Relaxed structures: P42/n Nb3Si(100) on Fm-3m BaTe(100)

1 cell of Nb3Si(100) on 2 of BaTe(100), with [001] along [011]; the film is strained by −2.7% and −4.4% in the plane and +3.8% along its normal. The learned potential PET-MAD placed the film on the substrate, for up to three pairs of terminations. DFT then relaxed up to 6 Å on each side of the interface, with the rest of the substrate held and the rest of the film rigid, and the same atoms of each slab alone.

The interface (12 Ba, 36 Nb, 12 Si and 12 Te atoms), relaxed in r2SCAN+rVV10:
72
Lattice="4.9642 0 0 0 9.9285 0 0 0 48" pbc="T T F"
Te 0.005 0.005 6.554
Ba 2.488 2.485 6.633
Te 0.005 4.969 6.554
Ba 2.488 7.449 6.633
Ba 0.006 0.006 10.034
Ba 0.006 4.97 10.034
Te 2.486 2.489 10.055
Te 2.486 7.453 10.055
Te 0 0 13.556
Ba 2.482 2.482 13.556
Te 0 4.964 13.556
Ba 2.482 7.446 13.556
Ba 0 0 17.067
Te 2.482 2.482 17.067
Ba 0 4.964 17.067
Te 2.482 7.446 17.067
Ba 2.474 2.505 20.546
Te 0 9.921 20.52
Te 4.952 4.994 20.587
Ba 2.474 7.448 20.613
Te 2.456 2.522 24.011
Ba 4.825 9.916 23.955
Ba 0.081 5.05 24.114
Te 2.454 7.465 24.427
Nb 1.418 1.52 26.557
Nb 3.514 3.465 26.595
Nb 2.352 8.842 27.098
Si 4.851 9.482 27.104
Nb 2.478 6.069 27.248
Si 0.008 5.404 27.402
Nb 3.726 1.574 28.228
Nb 1.205 3.322 28.294
Nb 4.784 7.538 28.723
Nb 1.198 0.344 29.331
Si 2.286 7.624 29.389
Nb 3.612 4.525 29.493
Nb 1.085 5.508 30.306
Si 2.477 2.312 30.383
Nb 3.586 9.54 30.525
Nb 4.937 2.359 31.018
Nb 3.49 6.655 31.542
Nb 1.031 8.394 31.597
Si 4.748 4.544 32.275
Nb 2.302 3.921 32.445
Nb 2.304 1.092 32.665
Si 4.747 0.468 32.836
Nb 1.012 6.513 33.48
Nb 3.482 8.292 33.57
Nb 0 2.668 34.088
Nb 3.571 5.352 34.545
Si 2.5 2.732 34.744
Nb 1.089 9.41 34.798
Nb 3.673 0.566 35.608
Si 2.263 7.247 35.662
Nb 1.191 4.626 35.859
Nb 4.767 7.344 36.327
Nb 1.239 1.643 36.815
Nb 3.732 3.483 36.921
Si 4.885 9.508 37.655
Nb 2.386 8.869 37.789
Nb 2.488 6.085 37.97
Si 0.044 5.456 38.053
Nb 3.676 1.638 38.748
Nb 1.237 3.306 38.762
Nb 4.826 7.576 39.411
Nb 1.147 0.435 39.82
Nb 3.694 4.485 39.963
Si 2.329 7.626 40.235
Nb 1.177 5.149 40.629
Nb 3.607 9.902 40.8
Si 2.425 2.427 41.034
Nb 4.905 2.494 41.461

The strained slab of P42/n Nb3Si(100) alone (36 Nb and 12 Si atoms), relaxed in r2SCAN+rVV10:
48
Lattice="4.9642 0 0 0 9.9285 0 0 0 28" pbc="T T F"
Nb 1.295 1.596 6.475
Nb 3.802 3.376 6.562
Si 4.895 9.42 6.858
Nb 2.385 8.873 7.218
Si 0.015 5.475 7.317
Nb 2.486 6.065 7.483
Nb 3.77 1.502 8.202
Nb 1.238 3.353 8.262
Nb 4.775 7.6 8.694
Nb 1.199 0.366 9.249
Nb 3.663 4.502 9.469
Si 2.254 7.687 9.462
Nb 1.094 5.526 10.326
Si 2.49 2.311 10.355
Nb 3.578 9.572 10.551
Nb 4.948 2.347 11.02
Nb 3.494 6.661 11.541
Nb 1.007 8.432 11.62
Si 4.745 4.553 12.282
Nb 2.299 3.931 12.451
Nb 2.301 1.102 12.671
Si 4.744 0.477 12.843
Nb 1.009 6.523 13.487
Nb 3.479 8.302 13.577
Nb 4.961 2.678 14.094
Nb 3.568 5.361 14.552
Si 2.497 2.742 14.75
Nb 1.086 9.42 14.805
Nb 3.67 0.575 15.614
Si 2.26 7.257 15.668
Nb 1.188 4.636 15.866
Nb 4.764 7.353 16.334
Nb 1.236 1.653 16.821
Nb 3.73 3.493 16.927
Si 4.882 9.518 17.661
Nb 2.383 8.879 17.796
Nb 2.485 6.095 17.976
Si 0.041 5.466 18.06
Nb 3.673 1.648 18.754
Nb 1.234 3.316 18.768
Nb 4.823 7.586 19.417
Nb 1.144 0.445 19.826
Nb 3.691 4.495 19.97
Si 2.326 7.636 20.242
Nb 1.174 5.159 20.636
Nb 3.604 9.912 20.806
Si 2.423 2.436 21.04
Nb 4.902 2.503 21.467

The interface (12 Ba, 36 Nb, 12 Si and 12 Te atoms), relaxed in r2SCAN+rVV10:
72
Lattice="4.9642 0 0 0 9.9285 0 0 0 48" pbc="T T F"
Te 0.005 0.005 6.64
Te 0.005 4.969 6.64
Ba 2.488 2.485 6.72
Ba 2.488 7.449 6.72
Ba 0.006 0.006 10.121
Te 2.486 2.489 10.142
Ba 0.006 4.97 10.121
Te 2.486 7.453 10.142
Te 0 0 13.643
Ba 2.482 2.482 13.643
Te 0 4.964 13.643
Ba 2.482 7.446 13.643
Ba 0 0 17.153
Te 2.482 2.482 17.153
Ba 0 4.964 17.153
Te 2.482 7.446 17.153
Te 4.959 9.912 20.506
Ba 2.478 2.502 20.671
Ba 2.463 7.413 20.689
Te 4.952 4.97 20.777
Ba 4.874 9.875 23.836
Te 2.526 2.349 24.23
Ba 0.007 4.937 24.442
Te 2.367 7.575 24.485
Nb 2.287 0.167 26.472
Si 4.767 0.159 26.985
Nb 3.54 2.599 26.98
Nb 1.2 7.337 27.218
Si 4.834 4.906 27.72
Nb 3.588 7.894 27.861
Nb 1.054 2.116 28.168
Nb 2.345 4.85 28.512
Nb 3.512 0.92 29.175
Nb 0.996 9.177 29.18
Si 2.217 7.02 29.826
Nb 4.733 6.398 29.992
Nb 4.815 3.623 30.155
Si 2.311 2.961 30.332
Nb 3.478 8.979 31.029
Nb 1 0.883 31.138
Nb 2.463 5.156 31.607
Nb 1.075 7.854 32.104
Si 0.004 5.234 32.302
Nb 3.557 1.984 32.357
Nb 1.176 3.068 33.166
Si 4.73 9.749 33.22
Nb 3.659 7.128 33.418
Nb 2.267 9.808 33.876
Nb 3.747 4.184 34.391
Nb 1.255 5.972 34.483
Si 2.481 2.083 35.129
Nb 4.925 1.461 35.3
Nb 4.929 8.56 35.52
Si 2.485 7.935 35.692
Nb 1.258 4.054 36.336
Nb 3.737 5.831 36.426
Nb 2.297 0.208 36.931
Nb 3.649 2.89 37.409
Si 4.765 0.262 37.572
Nb 1.178 6.956 37.648
Si 0.007 4.778 38.486
Nb 3.57 8.008 38.471
Nb 1.087 2.205 38.696
Nb 2.467 4.892 39.224
Nb 1.026 9.155 39.645
Nb 3.507 1.014 39.73
Nb 4.699 6.395 40.463
Si 2.199 7.021 40.563
Nb 4.94 3.623 40.752
Si 2.437 3.07 41.054
Nb 3.493 9.05 41.349
Nb 1.04 0.973 41.431

The strained slab of P42/n Nb3Si(100) alone (36 Nb and 12 Si atoms), relaxed in r2SCAN+rVV10:
48
Lattice="4.9642 0 0 0 9.9285 0 0 0 28" pbc="T T F"
Nb 2.289 0.12 6.485
Si 4.771 0.12 6.929
Nb 3.664 2.612 7.163
Nb 1.084 7.353 7.277
Si 4.825 4.937 7.749
Nb 3.535 7.957 7.974
Nb 1.112 2.064 8.163
Nb 2.336 4.901 8.526
Nb 3.542 0.896 9.215
Nb 0.997 9.18 9.205
Si 2.198 7.02 9.893
Nb 4.714 6.406 10.039
Nb 4.835 3.628 10.174
Si 2.338 2.97 10.314
Nb 3.469 8.999 11.074
Nb 1.006 0.904 11.166
Nb 2.454 5.143 11.642
Nb 1.068 7.864 12.136
Si 4.962 5.244 12.334
Nb 3.551 1.994 12.389
Nb 1.17 3.077 13.198
Si 4.724 9.759 13.252
Nb 3.653 7.138 13.45
Nb 2.26 9.818 13.909
Nb 3.74 4.194 14.423
Nb 1.249 5.982 14.515
Si 2.474 2.093 15.161
Nb 4.918 1.471 15.332
Nb 4.922 8.57 15.552
Si 2.479 7.945 15.724
Nb 1.251 4.064 16.368
Nb 3.731 5.841 16.458
Nb 2.29 0.218 16.963
Nb 3.642 2.9 17.441
Si 4.758 0.271 17.604
Nb 1.172 6.966 17.68
Si 0 4.788 18.519
Nb 3.564 8.018 18.503
Nb 1.08 2.215 18.728
Nb 2.46 4.902 19.256
Nb 1.02 9.165 19.677
Nb 3.5 1.024 19.762
Nb 4.692 6.405 20.495
Si 2.192 7.031 20.595
Nb 4.933 3.633 20.784
Si 2.431 3.08 21.086
Nb 3.486 9.06 21.381
Nb 1.034 0.983 21.463

The interface (12 Ba, 36 Nb, 12 Si and 12 Te atoms), relaxed in r2SCAN+rVV10:
72
Lattice="4.9642 0 0 0 9.9285 0 0 0 50.4" pbc="T T F"
Te 0.005 0.005 7.665
Ba 2.488 2.485 7.745
Te 0.005 4.969 7.665
Ba 2.488 7.449 7.745
Ba 0.006 0.006 11.146
Ba 0.006 4.97 11.146
Te 2.486 2.489 11.166
Te 2.486 7.453 11.166
Te 0 0 14.668
Ba 2.482 2.482 14.668
Te 0 4.964 14.668
Ba 2.482 7.446 14.668
Ba 0 0 18.178
Te 2.482 2.482 18.178
Ba 0 4.964 18.178
Te 2.482 7.446 18.178
Te 0.09 4.916 21.578
Ba 2.586 2.407 21.72
Ba 2.579 7.469 21.655
Te 0.098 9.926 21.81
Ba 0.325 4.907 24.931
Te 2.65 7.402 25.032
Te 2.813 2.424 25.53
Ba 0.253 9.744 25.709
Si 4.548 6.633 27.524
Nb 3.094 4.271 27.752
Nb 2.057 6.965 27.939
Nb 3.242 1.672 28.502
Nb 0.683 3.649 28.702
Si 1.895 9.375 28.944
Nb 4.356 8.7 29.29
Si 2.072 5.363 29.964
Nb 4.507 5.986 29.994
Nb 0.767 1.393 30.356
Nb 3.241 3.181 30.605
Nb 1.777 7.671 31.027
Nb 3.132 0.31 31.479
Si 4.216 7.758 31.772
Nb 0.713 4.334 31.869
Si 4.507 2.141 32.638
Nb 3.075 5.52 32.654
Nb 0.594 9.55 32.9
Nb 1.985 2.28 33.345
Nb 0.508 6.583 33.855
Nb 2.995 8.37 33.948
Si 1.768 4.481 34.596
Nb 4.287 3.858 34.766
Nb 4.289 1.03 34.986
Si 1.768 0.405 35.157
Nb 2.996 6.451 35.801
Nb 0.502 8.23 35.891
Nb 1.984 2.605 36.409
Nb 0.591 5.289 36.866
Si 4.484 2.67 37.065
Nb 3.074 9.348 37.12
Nb 0.693 0.514 37.892
Si 4.252 7.161 37.995
Nb 3.172 4.574 38.205
Nb 1.796 7.221 38.675
Nb 3.237 1.641 39.136
Nb 0.774 3.406 39.232
Si 1.985 9.454 39.855
Nb 4.423 8.841 39.989
Nb 4.399 6.047 40.408
Si 1.923 5.395 40.508
Nb 0.722 1.362 41.083
Nb 3.293 3.295 41.124
Nb 1.838 7.689 41.723
Nb 3.251 0.469 41.963
Nb 0.749 3.974 42.3
Si 4.307 7.887 42.481
Nb 3.257 5.459 42.785

The strained slab of P42/n Nb3Si(100) alone (36 Nb and 12 Si atoms), relaxed in r2SCAN+rVV10:
48
Lattice="4.9642 0 0 0 9.9285 0 0 0 28.8" pbc="T T F"
Si 4.436 6.891 6.637
Nb 3.438 4.433 7.154
Nb 1.976 6.988 7.403
Nb 3.489 1.554 8.02
Nb 0.82 3.48 8.058
Si 1.969 9.381 8.419
Nb 4.421 8.728 8.565
Nb 4.595 5.974 9.133
Si 2.137 5.293 9.277
Nb 0.881 1.406 9.779
Nb 3.372 3.185 9.959
Nb 1.9 7.577 10.385
Nb 3.267 0.248 10.837
Si 4.348 7.678 11.064
Nb 0.804 4.33 11.205
Si 4.616 2.118 12.002
Nb 3.199 5.463 11.968
Nb 0.706 9.49 12.23
Nb 2.105 2.241 12.679
Nb 0.627 6.543 13.188
Nb 3.115 8.33 13.282
Si 1.887 4.442 13.93
Nb 4.406 3.819 14.1
Nb 4.408 0.99 14.319
Si 1.887 0.366 14.491
Nb 3.116 6.411 15.135
Nb 0.622 8.19 15.225
Nb 2.104 2.566 15.743
Nb 0.711 5.25 16.2
Si 4.604 2.63 16.399
Nb 3.193 9.308 16.453
Nb 0.812 0.474 17.225
Si 4.371 7.121 17.328
Nb 3.291 4.535 17.538
Nb 1.916 7.182 18.009
Nb 3.357 1.601 18.47
Nb 0.894 3.366 18.566
Si 2.104 9.414 19.189
Nb 4.542 8.802 19.323
Nb 4.518 6.008 19.741
Si 2.042 5.356 19.841
Nb 0.842 1.323 20.417
Nb 3.412 3.255 20.458
Nb 1.957 7.649 21.056
Nb 3.37 0.429 21.297
Nb 0.868 3.934 21.634
Si 4.426 7.848 21.815
Nb 3.377 5.419 22.119
